Computed properties of Pt6CuSb (Fm-3m)

Pt6CuSb was derived from Pt6ZnSb (Fm-3m; itself a constructed crystal) by replacing Zn by Cu.

The DFT code relaxed the cell in r2SCAN, with the DFT code's soft PAW datasets, plane waves to 500 eV, Gaussian smearing of 0.1 eV. A copy was also relaxed with the hybrid HSE06 and PBEsol.

Computing times, on virtual CPUs of a shared AMD EPYC server
Method | k-points | One run
r2SCAN | 9×9×9 | 38 s on 1 CPU
PBEsol | 9×9×9 | 27 s on 1 CPU
HSE06 | 7×7×7 | 28 s on 8 CPUs
One run is the wall time to compute the 8-atom cell from scratch, at fixed geometry with those k-points, plus any analysis of its bands, orbitals and charges, which differs between methods.

The resistivity is only the part that phonons cause in a perfect, ordered crystal, by the Boltzmann equation with harmonic phonons and no thermal expansion. In tests, half of 74 compounds measured 1.1 to 2 times r2SCAN's value, or 1.2 to 2.1 times PBEsol's, in part from their defects. A quarter measured more, carbides often several times as much, and a few about a third less than was computed. Spin-orbit coupling is left out, and can matter with Pt: in tests with Ta, W, Re, Ir and Pt, leaving it out put the resistivity 4 to 36% low. HSE06 tends to make a metal's bands too wide and its moments too large, so a GGA is often nearer to measurement. The density of states is a broadened average over interpolated bands, and can be 20% or more from the value at the Fermi level itself. A review of the runs doubts the density of states, as the average over energy may be far from the value at the Fermi level itself, and can even change the other way.

The crystal is cubic, Fm-3m (No. 225), with a = 7.915 Å. Its sites are Cu 4a (0, 0, 0); Sb 4b (0, 0, 1/2); Pt 24d (0, 1/4, 1/4).

Property | Method and value
Formation energy (eV/atom) | r2SCAN gives −0.160, HSE06 gives −0.277, PBEsol gives −0.150
Volume per atom (Å³) | r2SCAN gives 15.49, HSE06 gives 15.37, PBEsol gives 15.25
Resistivity from phonons at 300 K (mean over directions), in μΩ cm | PBEsol gives 22.8
Bulk modulus (GPa) | PBEsol gives 239
Density of states at E_F (states/eV per atom) | r2SCAN gives 0.69, HSE06 gives 0.47, PBEsol gives 0.73

It has no band gap in r2SCAN, and the states at the Fermi level are mainly Pt d. It has none in HSE06 either.

At 0 K, r2SCAN finds no imaginary vibration at the zone centre.